Relaxed point defects in Cd4Al6O13 (Iba2)

Each is one defect in a periodic cell, named by the atoms that it adds and removes. Nearby atoms may have rearranged, and its site needn't be the most stable one. Unless it was free, the lattice is the bulk crystal's, which may come from another functional.

One O vacancy (Al24Cd16O51, charge +2), loosely relaxed in r2SCAN:
91
Lattice="0 0 -10.2198 -10.5243 0 0 -5.2622 9.0387 -2.555" pbc="T T T"
O -13.471 8.41 -12.347
O -9.692 8.209 -11.962
O -8.111 4.549 -11.407
O -10.87 4.088 -11.188
O -5.577 4.792 -11.052
Al -14.455 8.406 -10.654
Cd -6.895 6.324 -10.26
Cd -1.752 2.782 -10.191
Al -9.444 4.206 -10.237
Cd -11.823 6.132 -10.195
O -14.291 6.716 -10.25
Al -4.17 0.874 -10.127
O -8.884 2.344 -10.107
Cd -6.526 2.926 -10.107
Al -4.007 4.753 -10.096
Al -9.438 8.147 -10.138
O -4.124 2.63 -9.86
O -9.3 6.365 -9.909
O -2.325 0.627 -9.795
O -7.606 8.473 -9.801
O -6.09 0.794 -9.434
O -11.325 8.214 -9.422
O -10.517 0.03 -9.18
O -12.927 4.675 -8.995
O -10.174 4.241 -8.615
O -5.062 4.824 -8.562
Al -1.333 0.668 -8.113
Al -6.599 8.391 -8.137
O -6.827 6.656 -7.847
O -1.484 2.361 -7.739
Al -6.374 0.93 -7.618
Cd -3.957 2.939 -7.61
Al -11.765 4.327 -7.565
Cd -14.127 6.23 -7.599
Cd -9.272 6.16 -7.607
Al -11.624 8.144 -7.583
Cd -8.996 2.762 -7.54
O -6.511 2.754 -7.544
Al -6.401 4.817 -7.381
O -11.625 6.388 -7.326
O -8.187 0.616 -7.229
O -13.465 8.384 -7.232
O -4.499 0.871 -6.867
O -9.678 8.251 -6.855
O -10.517 0.007 -6.632
O -8.05 4.655 -6.553
O -5.265 8.991 -6.627
O -2.824 4.399 -6.433
O -10.692 4.16 -6.078
O -5.459 4.86 -5.927
Al -9.174 0.609 -5.538
Al -14.451 8.399 -5.519
O -8.921 2.301 -5.131
Cd -12.108 2.803 -5.07
Cd -6.508 2.913 -5.053
Cd -11.761 6.099 -5.055
O -14.238 6.727 -5.089
Al -4.149 0.91 -5.029
Al -9.225 4.368 -5.008
Al -9.395 8.132 -5.029
Al -3.94 4.729 -4.938
Cd -6.797 6.242 -4.886
O -4.142 2.659 -4.773
O -9.348 6.37 -4.81
O -2.306 0.624 -4.724
O -7.55 8.386 -4.695
O -6.106 0.809 -4.301
O -11.356 8.215 -4.304
O -7.675 4.397 -3.866
O -12.925 4.645 -3.897
O -10.277 4.211 -3.485
O -5.029 4.858 -3.418
Al -1.336 0.626 -3.015
Al -6.585 8.425 -2.973
O -1.573 2.311 -2.648
Cd -8.908 2.755 -2.619
Al -6.359 0.887 -2.463
Cd -4.007 2.904 -2.494
Al -11.84 4.272 -2.478
Cd -9.26 6.085 -2.485
Cd -14.157 6.259 -2.507
O -6.844 6.742 -2.504
Al -11.632 8.129 -2.475
Al -6.526 4.626 -2.393
O -6.399 2.643 -2.218
O -11.655 6.379 -2.204
O -8.215 0.657 -2.117
O -4.42 0.788 -1.739
O -10.519 0.043 -1.5
O -2.904 4.402 -1.338
Al -9.176 0.664 -0.406

One Cd vacancy (Al24Cd15O52, charge -2), loosely relaxed in r2SCAN:
91
Lattice="0 0 -10.2198 -10.5243 0 0 -5.2622 9.0387 -2.555" pbc="T T T"
O -13.475 8.389 -12.405
O -9.661 8.265 -11.955
O -8.115 4.652 -11.509
O -10.715 4.091 -11.194
O -5.49 4.863 -11.162
Al -14.431 8.436 -10.705
O -8.955 2.266 -10.381
O -14.294 6.752 -10.291
Al -4.123 0.892 -10.143
Cd -12.148 2.842 -10.126
Cd -6.512 2.928 -10.138
Al -3.999 4.791 -10.088
Cd -11.616 6.038 -10.068
Cd -6.92 6.186 -10.066
Al -9.354 8.216 -10.13
Al -9.225 4.083 -10.024
O -4.134 2.631 -9.876
O -2.288 0.648 -9.849
O -9.332 6.503 -9.841
O -7.515 8.452 -9.847
O -6.117 0.803 -9.39
O -11.358 8.274 -9.4
O -10.507 0.005 -9.226
O -7.7 4.326 -8.978
O -13.006 4.713 -8.964
O -10.406 4.319 -8.687
O -5.085 4.838 -8.601
Al -1.271 0.666 -8.121
Al -6.557 8.432 -8.118
O -1.603 2.338 -7.783
O -6.827 6.753 -7.734
Al -6.433 0.923 -7.592
Cd -4.014 2.937 -7.596
Al -11.795 4.249 -7.554
Cd -9.277 6.006 -7.612
Cd -3.697 6.209 -7.584
Al -11.662 8.16 -7.599
Al -6.604 4.571 -7.523
O -8.197 0.632 -7.304
O -6.284 2.641 -7.272
O -11.685 6.435 -7.276
O -13.52 8.443 -7.345
O -4.363 0.812 -6.806
O -9.669 8.238 -6.836
O -10.521 0.102 -6.653
O -5.336 8.957 -6.639
O -2.839 4.352 -6.407
O -8.082 4.67 -6.382
O -10.76 4.148 -6.057
O -5.481 4.853 -6.045
Al -9.1 0.742 -5.722
Al -14.455 8.406 -5.666
O -14.234 6.738 -5.222
Al -9.235 4.147 -5.056
Cd -6.935 6.216 -5.096
Al -4.132 0.887 -5.002
O -8.939 2.283 -4.965
Cd -12.15 2.832 -5.017
Cd -6.502 2.938 -5.024
Al -3.987 4.789 -4.988
Cd -11.698 6.078 -5.038
Al -9.399 8.167 -5.025
O -2.304 0.653 -4.722
O -4.14 2.629 -4.698
O -9.401 6.453 -4.709
O -7.571 8.413 -4.716
O -6.12 0.784 -4.272
O -11.379 8.245 -4.25
O -12.957 4.72 -3.852
O -7.683 4.375 -3.85
O -10.325 4.209 -3.534
O -5.042 4.89 -3.482
Al -1.339 0.629 -3.018
Al -6.604 8.404 -3.026
O -1.564 2.316 -2.645
O -6.829 6.735 -2.607
Al -6.411 0.869 -2.461
Cd -8.938 2.818 -2.5
Cd -4.065 2.958 -2.458
Cd -9.287 6.078 -2.464
Al -11.8 4.285 -2.434
Al -6.566 4.795 -2.427
Cd -3.652 6.22 -2.441
Al -11.624 8.145 -2.437
O -8.237 0.59 -2.201
O -6.398 2.606 -2.178
O -11.629 6.406 -2.123
O -4.41 0.8 -1.734
O -0.026 0.008 -1.546
O -2.838 4.366 -1.305
Al -9.192 0.598 -0.505

One Cd vacancy (Al24Cd15O52, charge -1, atomic moments summing to 0.9 μB), loosely relaxed in r2SCAN:
91
Lattice="0 0 -10.2198 -10.5243 0 0 -5.2622 9.0387 -2.555" pbc="T T T"
O -13.469 8.389 -12.397
O -9.669 8.251 -11.948
O -8.111 4.656 -11.513
O -10.712 4.115 -11.179
O -5.501 4.859 -11.155
Al -14.431 8.439 -10.697
O -8.951 2.276 -10.396
O -14.291 6.748 -10.288
Cd -1.659 2.81 -10.158
Al -4.132 0.886 -10.136
Cd -6.514 2.921 -10.139
Al -9.208 4.09 -10.064
Al -4.005 4.794 -10.097
Cd -11.657 6.085 -10.085
Cd -6.914 6.201 -10.068
Al -9.36 8.204 -10.122
O -4.129 2.632 -9.876
O -2.296 0.638 -9.839
O -9.351 6.48 -9.826
O -7.521 8.447 -9.838
O -6.109 0.806 -9.391
O -11.36 8.268 -9.397
O -10.506 0.008 -9.221
O -7.737 4.332 -8.957
O -12.999 4.721 -8.963
O -10.426 4.282 -8.711
O -5.091 4.831 -8.61
Al -1.276 0.666 -8.115
Al -6.555 8.437 -8.108
O -1.609 2.347 -7.788
O -6.821 6.749 -7.74
Al -6.428 0.926 -7.587
Cd -4.013 2.92 -7.594
Al -11.835 4.254 -7.553
Cd -9.26 6.055 -7.6
Cd -3.717 6.221 -7.583
Al -11.661 8.154 -7.594
Al -6.588 4.573 -7.519
O -8.192 0.633 -7.296
O -6.285 2.651 -7.279
O -11.663 6.416 -7.286
O -13.518 8.433 -7.341
O -4.376 0.807 -6.804
O -9.665 8.237 -6.83
O -10.523 0.108 -6.649
O -5.335 8.96 -6.632
O -2.824 4.35 -6.401
O -8.073 4.68 -6.391
O -10.711 4.138 -6.111
O -5.473 4.858 -6.05
Al -9.097 0.743 -5.715
Al -14.455 8.402 -5.657
O -14.23 6.729 -5.221
Al -9.213 4.162 -5.051
Cd -6.915 6.229 -5.094
Al -4.133 0.887 -4.998
O -8.931 2.29 -4.959
Cd -12.146 2.829 -5.014
Cd -6.494 2.93 -5.018
Al -3.985 4.787 -4.984
Cd -11.713 6.097 -5.041
Al -9.403 8.161 -5.017
O -2.303 0.662 -4.714
O -4.141 2.635 -4.703
O -9.406 6.43 -4.725
O -7.575 8.406 -4.708
O -6.117 0.781 -4.273
O -11.369 8.236 -4.25
O -7.691 4.384 -3.853
O -12.953 4.718 -3.86
O -10.347 4.191 -3.55
O -5.04 4.888 -3.481
Al -1.339 0.629 -3.004
Al -6.599 8.403 -3.015
O -1.563 2.321 -2.619
O -6.829 6.73 -2.605
Al -6.403 0.866 -2.459
Cd -8.916 2.795 -2.523
Cd -4.064 2.953 -2.458
Cd -9.276 6.092 -2.476
Cd -3.659 6.233 -2.452
Al -11.815 4.298 -2.435
Al -6.559 4.799 -2.43
Al -11.622 8.142 -2.435
O -8.228 0.579 -2.194
O -6.403 2.61 -2.186
O -11.629 6.394 -2.132
O -4.415 0.803 -1.731
O -0.023 0.006 -1.541
O -2.831 4.375 -1.299
Al -9.188 0.598 -0.5

One Al vacancy (Al23Cd16O52, charge -3), loosely relaxed in r2SCAN:
91
Lattice="0 0 -10.2198 -10.5243 0 0 -5.2622 9.0387 -2.555" pbc="T T T"
O -13.402 8.543 -12.357
O -9.978 8.537 -11.838
O -5.374 8.838 -11.55
O -10.773 4.184 -11.15
O -5.469 4.773 -11.186
Al -14.324 8.402 -10.785
O -14.19 6.719 -10.431
Al -4.184 0.965 -10.272
Cd -6.833 6.286 -10.308
O -8.997 2.342 -10.153
Cd -11.78 6.124 -10.217
O -9.415 6.405 -10.159
Cd -12.131 2.796 -10.098
Al -9.254 4.358 -10.15
Al -3.965 4.804 -10.113
Cd -6.499 3.04 -9.999
Al -9.642 8.237 -10.039
O -4.09 2.68 -9.851
O -2.363 0.591 -9.799
O -7.67 8.315 -9.794
O -11.26 8.039 -9.242
O -7.726 4.623 -9.067
O -12.956 4.723 -8.978
O -5.08 5.119 -8.689
O -10.291 4.237 -8.598
Al -6.902 8.409 -8.079
Al -1.373 0.601 -7.968
O -1.563 2.333 -7.813
Cd -8.777 2.741 -7.707
Cd -9.298 6.082 -7.699
Cd -4.155 2.796 -7.57
O -6.399 2.925 -7.557
Al -6.549 4.808 -7.577
Al -11.816 4.284 -7.543
Cd -3.636 6.171 -7.485
O -6.918 6.775 -7.53
Al -11.658 8.114 -7.528
O -13.512 8.386 -7.258
O -11.714 6.354 -7.164
O -8.549 0.603 -7.141
O -9.607 8.131 -6.837
O -4.231 0.795 -6.622
O -8.15 4.609 -6.48
O -0.389 0.297 -6.36
O -2.873 4.239 -6.437
O -5.423 4.924 -6.091
O -10.754 4.091 -6.035
Al -14.338 8.393 -5.562
Al -9.343 0.627 -5.512
Cd -6.591 2.752 -5.277
Cd -1.6 2.694 -5.102
O -14.11 6.743 -5.06
O -8.955 2.277 -5.005
Al -9.216 4.304 -5.008
Al -3.999 4.605 -4.98
Cd -6.812 6.189 -5.009
Al -9.344 8.063 -5.046
Al -4.234 0.881 -4.863
Cd -11.708 6.001 -4.948
O -4.236 2.672 -4.697
O -9.288 6.322 -4.714
O -7.469 8.306 -4.618
O -2.365 0.662 -4.48
O -11.199 8.126 -4.427
O -6.049 0.736 -4.191
O -7.609 4.332 -3.976
O -10.447 0.062 -3.899
O -12.935 4.504 -3.876
O -10.292 4.208 -3.486
O -5.035 4.989 -3.513
Al -1.294 0.592 -2.877
Al -6.556 8.375 -2.858
Cd -8.836 2.764 -2.658
Cd -14.068 6.241 -2.564
Al -11.584 8.252 -2.577
O -1.461 2.269 -2.467
Cd -4.032 3.004 -2.466
Al -6.529 4.59 -2.478
O -6.926 6.702 -2.466
O -6.311 2.706 -2.376
Al -11.785 4.138 -2.435
Cd -9.301 6.122 -2.401
Al -6.227 0.929 -2.257
O -11.671 6.494 -2.293
O -8.142 0.636 -2.139
O -4.204 0.787 -1.909
O -8.114 4.496 -1.407
O -10.472 0.014 -1.341
O -2.809 4.382 -1.327
Al -9.04 0.73 -0.531
O -6.118 0.99 -0.351

One interstitial O atom (Al24Cd16O53, charge -2), loosely relaxed in r2SCAN:
93
Lattice="0 0 -10.2198 -10.5243 0 0 -5.2622 9.0387 -2.555" pbc="T T T"
Al -11.577 8.309 -12.31
O -13.464 8.528 -12.213
O -9.69 8.146 -11.678
O -10.784 4.318 -11.176
O -5.523 4.841 -11.174
Al -14.465 8.458 -10.573
O -9.005 2.328 -10.431
O -4.209 2.536 -10.184
Cd -12.041 2.729 -10.218
Cd -6.554 2.826 -10.214
Al -4.017 4.542 -10.159
Cd -11.86 6.05 -10.152
O -14.264 6.755 -10.176
Al -9.253 4.321 -10.137
Cd -6.879 6.16 -10.069
Al -4.314 0.793 -9.852
Al -9.445 8.052 -9.882
O -9.322 6.257 -9.792
O -2.398 0.623 -9.72
O -7.549 8.328 -9.735
O -11.318 8.097 -9.482
O -0.032 0.054 -9.091
O -13.007 4.408 -9.073
O -6.06 0.912 -8.961
O -7.689 4.256 -8.989
O -10.346 3.93 -8.668
O -5.051 4.654 -8.639
Al -6.62 8.374 -8.081
Al -1.404 0.61 -8.033
Cd -3.76 6.203 -7.75
O -6.718 6.67 -7.719
Cd -8.865 2.742 -7.601
Al -11.834 4.315 -7.602
Cd -9.335 5.905 -7.594
O -11.652 6.216 -7.642
Al -11.582 8.028 -7.556
O -1.645 2.268 -7.548
Cd -3.988 2.93 -7.533
Al -6.52 4.605 -7.51
O -9.523 8.105 -7.357
O -13.52 8.282 -7.258
O -8.217 0.654 -7.105
Al -6.274 0.933 -7.107
O -6.377 2.747 -7.144
O -4.311 0.813 -6.884
O -0.002 0.003 -6.543
O -2.828 4.567 -6.486
O -15.746 8.976 -6.518
O -8.104 4.597 -6.423
O -10.73 4.201 -6.08
O -5.451 5.027 -6.057
O -11.404 8.125 -5.71
Al -14.342 8.304 -5.561
Al -9.18 0.612 -5.47
Al -9.488 8.162 -5.422
O -6.156 0.843 -5.184
Cd -12.138 2.782 -5.156
Cd -6.938 6.308 -5.12
Al -4.2 0.956 -4.984
O -9.043 2.288 -4.982
O -4.074 2.775 -5.006
Al -9.245 4.263 -4.988
Al -3.961 4.747 -5.006
Cd -11.768 6.063 -5.037
Cd -6.422 3.034 -4.888
O -9.389 6.463 -4.875
O -14.192 6.711 -4.906
O -2.225 0.674 -4.664
O -7.677 8.501 -4.693
O -7.688 4.475 -3.892
O -12.9 4.552 -3.911
O -10.283 4.227 -3.485
O -5.036 4.807 -3.475
O -4.486 0.911 -3.126
Al -1.32 0.65 -2.972
Al -6.698 8.453 -2.995
O -6.814 6.768 -2.635
O -1.488 2.311 -2.457
Cd -8.839 2.782 -2.533
Cd -4.057 2.951 -2.502
Al -11.808 4.228 -2.467
Al -6.57 4.899 -2.455
Cd -9.357 6.172 -2.532
Cd -14.117 6.287 -2.53
Al -6.271 0.73 -2.404
O -6.49 2.493 -2.31
O -11.715 6.561 -2.348
O -8.152 0.455 -2.045
O -0.078 0.049 -1.43
O -2.863 4.445 -1.392
O -8.113 4.704 -1.367
O -5.414 0.059 -0.946
Al -9.191 0.614 -0.452

One interstitial Cd atom (Al24Cd17O52, charge +2), loosely relaxed in r2SCAN:
93
Lattice="0 0 -10.2198 -10.5243 0 0 -5.2622 9.0387 -2.555" pbc="T T T"
Al -11.618 8.189 -12.083
O -13.493 8.387 -12.094
O -9.67 8.311 -11.994
O -8.03 4.566 -11.502
O -10.6 3.977 -11.25
O -5.354 4.974 -11.152
Al -14.567 8.486 -10.53
Cd -11.621 5.755 -10.307
Al -4.094 0.906 -10.186
Cd -6.849 6.217 -10.189
Al -9.407 8.136 -10.244
O -11.475 8.26 -10.187
O -6.114 0.848 -10.121
Cd -12.004 2.724 -10.09
Al -9.176 4.202 -10.061
Al -3.933 4.568 -10.056
O -8.883 2.298 -9.953
Cd -6.442 3.05 -9.953
O -4.115 2.64 -9.908
O -9.404 6.411 -9.934
O -2.28 0.645 -9.76
O -14.066 6.93 -9.848
O -7.588 8.342 -9.836
O -10.545 0.068 -9.055
O -12.955 4.458 -9.035
O -7.713 4.527 -8.942
Al -12.806 7.75 -8.891
O -10.349 4.207 -8.623
O -5.061 4.736 -8.597
Al -6.742 8.374 -8.208
Al -1.389 0.656 -8.056
O -11.817 6.538 -8.041
Cd -8.939 2.826 -7.579
Cd -3.891 2.944 -7.605
Al -11.864 4.624 -7.6
Cd -9.28 6.135 -7.64
O -6.628 6.768 -7.606
O -1.566 2.29 -7.509
O -6.453 2.644 -7.452
Al -6.562 4.668 -7.502
Cd -4.153 6.252 -7.304
O -13.72 8.31 -7.334
O -4.368 0.743 -6.956
Al -6.286 0.978 -6.988
O -8.184 0.48 -6.947
O -9.432 8.323 -6.765
O -0.071 0.014 -6.534
O -2.833 4.555 -6.458
Cd -11.687 8.097 -6.528
O -8.07 4.711 -6.414
O -10.756 4.791 -6.127
O -5.458 4.815 -6.012
Al -9.388 0.721 -5.375
O -9.298 2.465 -5.368
Cd -11.833 2.882 -5.278
O -6.101 0.834 -5.213
Al -14.521 8.514 -5.236
Al -4.142 0.874 -5.126
Al -9.241 4.496 -5.011
Al -3.935 4.5 -4.966
Cd -6.793 6.215 -4.958
O -14.128 6.832 -4.967
Al -9.267 8.162 -4.964
O -4.137 2.615 -4.861
Cd -6.475 2.976 -4.891
O -2.212 0.719 -4.774
O -7.414 8.425 -4.679
Cd -11.789 6.082 -4.605
O -9.192 6.42 -4.633
O -11.164 8.201 -4.506
O -12.942 4.378 -3.886
O -10.368 0.368 -3.807
O -7.706 4.329 -3.827
O -15.62 8.943 -3.831
O -10.357 4.112 -3.58
O -5.023 4.794 -3.501
Al -1.439 0.715 -3.091
Al -6.559 8.406 -2.959
Cd -8.894 2.799 -2.502
Cd -3.958 2.929 -2.488
Al -11.805 4.058 -2.454
Cd -3.662 6.239 -2.531
O -6.795 6.722 -2.531
O -1.639 2.256 -2.375
Al -6.483 4.671 -2.388
Cd -9.231 6.076 -2.415
O -11.588 6.457 -2.262
O -6.275 2.631 -2.209
O -8.121 0.689 -1.928
O -4.263 0.82 -1.748
Al -6.261 0.929 -1.689
O -2.775 4.505 -1.328
Al -9.096 0.646 -0.233

One interstitial Al atom (Al25Cd16O52, charge +3), loosely relaxed in r2SCAN:
93
Lattice="0 0 -10.2198 -10.5243 0 0 -5.2622 9.0387 -2.555" pbc="T T T"
O -13.558 8.406 -12.447
O -9.577 8.136 -11.926
O -8.05 4.727 -11.48
O -10.671 4.132 -11.221
O -5.457 4.673 -11.048
Al -14.515 8.648 -10.824
O -4.225 6.995 -10.393
O -8.925 2.33 -10.317
Cd -12.055 2.79 -10.174
Cd -6.586 2.772 -10.188
Cd -11.463 6.009 -10.238
Al -9.112 8.087 -10.187
Al -4.162 0.805 -10.076
Al -9.166 4.241 -10.097
Al -4.015 4.364 -10.001
Cd -6.593 6.167 -9.941
O -2.331 0.647 -9.783
O -4.16 2.558 -9.755
O -9.258 6.407 -9.755
O -7.373 8.38 -9.792
O -6.08 0.678 -9.366
O -10.535 0.277 -9.293
O -11.626 8.15 -9.284
O -12.987 4.794 -9.047
O -7.668 4.231 -8.93
O -10.398 4.231 -8.671
Cd -13.57 6.894 -8.65
O -5.032 4.748 -8.402
Al -1.326 0.745 -8.113
Al -6.397 8.575 -8.12
O -1.699 2.429 -7.733
Cd -9.194 2.827 -7.565
Cd -9.341 6.06 -7.566
O -5.999 6.951 -7.621
Al -6.384 0.75 -7.547
Cd -3.957 2.749 -7.451
Al -6.642 4.209 -7.463
Al -11.939 4.412 -7.546
Al -11.533 8.193 -7.459
O -8.233 0.738 -7.334
O -11.702 6.432 -7.255
O -13.422 8.605 -7.262
O -6.292 2.48 -7.182
Al -4.676 5.804 -6.934
O -4.42 0.564 -6.8
O -9.665 8.158 -6.802
O -10.537 0.407 -6.688
O -3.107 4.639 -6.511
O -8.103 4.711 -6.448
O -10.821 4.195 -6.098
O -5.603 4.689 -5.936
Al -14.494 8.535 -5.683
Al -9.156 0.814 -5.578
O -4.111 6.817 -5.54
O -8.886 2.477 -5.224
Al -4.09 0.804 -4.995
Cd -11.977 2.769 -4.952
Al -9.26 4.373 -4.986
Cd -11.858 6.087 -5.036
Al -9.414 8.098 -4.973
O -4.033 2.579 -4.852
Al -3.982 4.407 -4.859
Cd -6.862 6.224 -4.931
Cd -6.596 2.846 -4.847
O -2.292 0.582 -4.671
O -9.437 6.344 -4.737
O -7.588 8.38 -4.68
O -11.421 8.172 -4.297
O -5.967 0.816 -4.209
O -10.452 0.363 -4.139
O -12.979 4.644 -3.893
O -7.71 4.446 -3.815
O -10.373 4.106 -3.545
O -5.027 4.717 -3.43
Al -1.339 0.644 -2.965
Al -6.583 8.44 -2.991
O -1.662 2.314 -2.567
O -6.594 6.743 -2.572
Cd -8.925 2.863 -2.478
Cd -9.271 6.05 -2.493
Al -11.746 8.091 -2.496
Al -6.369 0.857 -2.411
Cd -4.015 2.836 -2.423
Al -11.848 4.278 -2.435
Al -6.53 4.735 -2.353
Cd -3.807 6.15 -2.3
O -8.221 0.641 -2.172
O -6.421 2.611 -2.217
O -11.708 6.355 -2.201
O -4.474 0.748 -1.669
O -0.049 0.064 -1.601
O -2.85 4.315 -1.266
Al -9.218 0.671 -0.549

O in place of one Cd atom (Al24Cd15O53, charge -2), loosely relaxed in r2SCAN:
92
Lattice="0 0 -10.2198 -10.5243 0 0 -5.2622 9.0387 -2.555" pbc="T T T"
O -13.565 8.493 -12.376
O -9.686 8.209 -11.868
O -8.048 4.838 -11.539
O -5.512 8.452 -11.536
O -5.419 4.968 -11.181
O -10.673 4.266 -11.136
Al -14.477 8.366 -10.657
O -8.636 2.449 -10.643
Cd -1.616 2.705 -10.392
O -14.067 6.714 -10.156
Al -4.155 0.882 -10.067
Cd -6.439 3.01 -10.129
Al -9.115 4.167 -10.138
Al -3.935 4.705 -10.091
Cd -11.736 6.105 -10.065
Cd -6.825 6.282 -10.082
Al -9.4 8.15 -10.032
O -4.138 2.658 -9.881
O -2.348 0.637 -9.709
O -9.489 6.388 -9.671
O -7.564 8.388 -9.7
O -6.091 0.813 -9.419
O -11.364 8.316 -9.432
O -10.47 1.815 -9.003
O -7.691 4.444 -8.993
O -12.79 4.463 -8.974
O -10.278 3.293 -8.648
O -4.997 4.862 -8.607
Al -1.242 0.676 -8.027
Al -6.535 8.428 -7.992
Cd -14.046 6.207 -7.657
Al -6.438 0.948 -7.623
O -6.769 6.733 -7.645
Al -11.62 8.283 -7.62
Cd -4.035 2.943 -7.539
Al -11.838 3.888 -7.515
Al -6.57 4.684 -7.535
Cd -9.312 6.078 -7.487
O -13.5 8.502 -7.382
O -8.208 0.636 -7.35
O -1.82 2.174 -7.257
O -6.304 2.675 -7.332
O -11.651 6.567 -7.345
O -4.38 0.814 -6.787
O -9.651 8.33 -6.824
O -10.502 0.061 -6.549
O -5.334 8.9 -6.467
O -2.806 4.438 -6.424
O -8.05 4.716 -6.4
O -10.696 4.254 -6.185
O -5.446 4.855 -6.051
Al -9.061 0.794 -5.783
Al -14.332 8.399 -5.737
O -14.187 6.765 -5.187
Cd -6.448 2.977 -5.064
Al -9.207 4.203 -5.098
Cd -11.727 6.115 -5.132
Cd -6.864 6.279 -5.107
Al -4.018 0.929 -5.023
O -9.012 2.328 -5.021
Al -3.944 4.802 -5.005
Al -9.373 8.224 -5.011
Cd -12.057 2.849 -4.938
O -9.421 6.485 -4.781
O -4.084 2.663 -4.729
O -2.244 0.676 -4.606
O -7.582 8.455 -4.629
O -6.145 0.866 -4.256
O -11.399 8.277 -4.251
O -7.673 4.351 -3.886
O -12.918 4.725 -3.877
O -10.33 4.243 -3.571
O -5.005 4.882 -3.504
Al -1.288 0.647 -2.856
Al -6.588 8.393 -2.851
O -6.851 6.676 -2.8
O -1.528 2.364 -2.552
Cd -8.871 2.861 -2.621
Cd -9.264 6.141 -2.551
Cd -4.026 2.972 -2.487
Al -6.536 4.825 -2.457
Cd -3.685 6.264 -2.467
Al -11.684 8.173 -2.455
Al -6.385 0.926 -2.444
Al -11.771 4.442 -2.425
O -8.235 0.609 -2.223
O -6.344 2.675 -2.188
O -11.718 6.436 -2.17
O -4.423 0.831 -1.681
O -10.638 0.257 -1.3
O -2.812 4.41 -1.32
Al -9.133 0.8 -0.518

O in place of one Cd atom (Al24Cd15O53, charge -4), loosely relaxed in r2SCAN:
92
Lattice="0 0 -10.2198 -10.5243 0 0 -5.2622 9.0387 -2.555" pbc="T T T"
O -13.444 8.399 -12.337
O -9.67 8.354 -11.997
O -5.454 4.807 -11.251
O -10.702 4.097 -11.239
Al -14.463 8.47 -10.629
O -8.96 2.233 -10.446
Cd -6.479 2.954 -10.296
Cd -6.971 6.206 -10.269
O -14.335 6.773 -10.256
Al -4.064 0.948 -10.19
Cd -12.134 2.848 -10.171
Al -9.346 8.312 -10.177
Al -9.215 4.006 -10.091
Al -3.981 4.805 -10.126
Cd -11.61 6.045 -10.109
O -4.086 2.667 -9.901
O -9.403 6.598 -9.937
O -7.537 8.488 -9.864
O -2.262 0.712 -9.785
O -11.482 8.396 -9.538
O -6.166 0.885 -9.441
O -10.523 0.015 -9.138
O -7.711 4.246 -9.081
O -12.982 4.735 -8.991
O -10.38 4.321 -8.743
O -5.063 4.8 -8.675
O -6.906 6.591 -8.129
Al -6.601 8.309 -8.077
Al -1.255 0.704 -8.032
Al -11.931 8.255 -7.792
Al -6.608 1.032 -7.683
O -1.549 2.391 -7.742
Al -6.621 4.645 -7.653
Cd -9.316 6.126 -7.721
Cd -4.026 2.957 -7.58
Al -11.771 4.261 -7.6
Cd -3.79 6.231 -7.602
O -11.668 6.59 -7.394
O -13.68 8.504 -7.422
O -8.328 0.754 -7.286
O -6.289 2.702 -7.331
O -4.321 0.829 -6.76
O -9.31 8.275 -6.734
O -10.581 0.159 -6.514
O -8.026 4.907 -6.484
O -2.783 4.381 -6.439
O -5.761 8.021 -6.416
O -10.703 4.315 -6.119
O -5.392 4.889 -6.139
Al -14.61 8.485 -5.716
Al -9.221 0.983 -5.575
O -8.627 2.584 -5.26
O -14.078 6.79 -5.258
Cd -6.804 6.365 -5.223
Cd -6.417 2.996 -5.053
Al -9.134 4.385 -5.118
Cd -11.719 6.176 -5.124
Al -4.036 0.857 -4.978
Cd -11.988 2.87 -5.036
Al -3.915 4.888 -5.041
Al -9.306 8.181 -4.961
O -2.151 0.749 -4.769
O -4.166 2.602 -4.686
O -9.377 6.437 -4.693
O -7.556 8.515 -4.536
O -6.071 0.63 -4.312
O -11.268 8.218 -4.222
O -15.725 8.975 -4.042
O -7.591 4.584 -3.935
O -12.904 4.7 -3.894
O -10.085 1.126 -3.845
O -10.3 4.163 -3.591
O -4.991 5.031 -3.554
Al -1.193 0.635 -3.078
Al -6.564 8.463 -2.955
Cd -8.859 2.742 -2.681
Al -6.35 0.799 -2.507
O -1.677 2.302 -2.527
Cd -4.036 3.001 -2.495
Al -11.782 4.198 -2.477
Al -6.53 4.911 -2.512
Cd -9.318 6.06 -2.467
Cd -14.08 6.27 -2.479
O -6.421 2.568 -2.353
O -6.804 6.808 -2.437
Al -11.57 8.193 -2.423
O -8.126 0.475 -2.165
O -11.598 6.455 -2.127
O -4.435 0.865 -1.749
O -8.11 4.613 -1.381
O -2.814 4.447 -1.333
Al -9.07 0.564 -0.564
